Relaxed structures: RbWN2F

In RbWN2F, every Rb atom was replaced by K or Cs. Each began in the structure of RbWN2F, and the atoms and the lattice relaxed within its symmetry.

KWN2F (P4/mmm), relaxed in PBEsol (ABINIT):
{"group": "P4/mmm", "cell": {"a": 3.932, "c": 4.191}, "sites": [["F", "1b", 0, 0, 0.5], ["K", "1d", 0.5, 0.5, 0.5], ["N", "2f", 0, 0.5, 0], ["W", "1a", 0, 0, 0]]}

KWN2F (P4/mmm), relaxed in PBE (Quantum ESPRESSO):
{"group": "P4/mmm", "cell": {"a": 3.964, "c": 4.291}, "sites": [["F", "1b", 0, 0, 0.5], ["K", "1d", 0.5, 0.5, 0.5], ["N", "2f", 0, 0.5, 0], ["W", "1a", 0, 0, 0]]}

CsWN2F (P4/mmm), unstable to distortion according to a learned potential, relaxed in PBEsol (ABINIT):
{"group": "P4/mmm", "cell": {"a": 3.986, "c": 4.493}, "sites": [["Cs", "1d", 0.5, 0.5, 0.5], ["F", "1b", 0, 0, 0.5], ["N", "2f", 0, 0.5, 0], ["W", "1a", 0, 0, 0]]}

CsWN2F (P4/mmm), unstable to distortion according to a learned potential, relaxed in PBE (Quantum ESPRESSO):
{"group": "P4/mmm", "cell": {"a": 4.019, "c": 4.633}, "sites": [["Cs", "1d", 0.5, 0.5, 0.5], ["F", "1b", 0, 0, 0.5], ["N", "2f", 0, 0.5, 0], ["W", "1a", 0, 0, 0]]}

KWN2F (P4/mmm), held on the lattice of RbWN2F, relaxed in r2SCAN (VASP):
{"group": "P4/mmm", "cell": {"a": 3.959, "c": 4.382}, "sites": [["F", "1b", 0, 0, 0.5], ["K", "1d", 0.5, 0.5, 0.5], ["N", "2f", 0, 0.5, 0], ["W", "1a", 0, 0, 0]]}

KWN2F (P4/mmm), held on the lattice of RbWN2F, relaxed in PBEsol (ABINIT):
{"group": "P4/mmm", "cell": {"a": 3.952, "c": 4.3}, "sites": [["F", "1b", 0, 0, 0.5], ["K", "1d", 0.5, 0.5, 0.5], ["N", "2f", 0, 0.5, 0], ["W", "1a", 0, 0, 0]]}

KWN2F (P4/mmm), held on the lattice of RbWN2F, relaxed in PBE (Quantum ESPRESSO):
{"group": "P4/mmm", "cell": {"a": 3.986, "c": 4.413}, "sites": [["F", "1b", 0, 0, 0.5], ["K", "1d", 0.5, 0.5, 0.5], ["N", "2f", 0, 0.5, 0], ["W", "1a", 0, 0, 0]]}
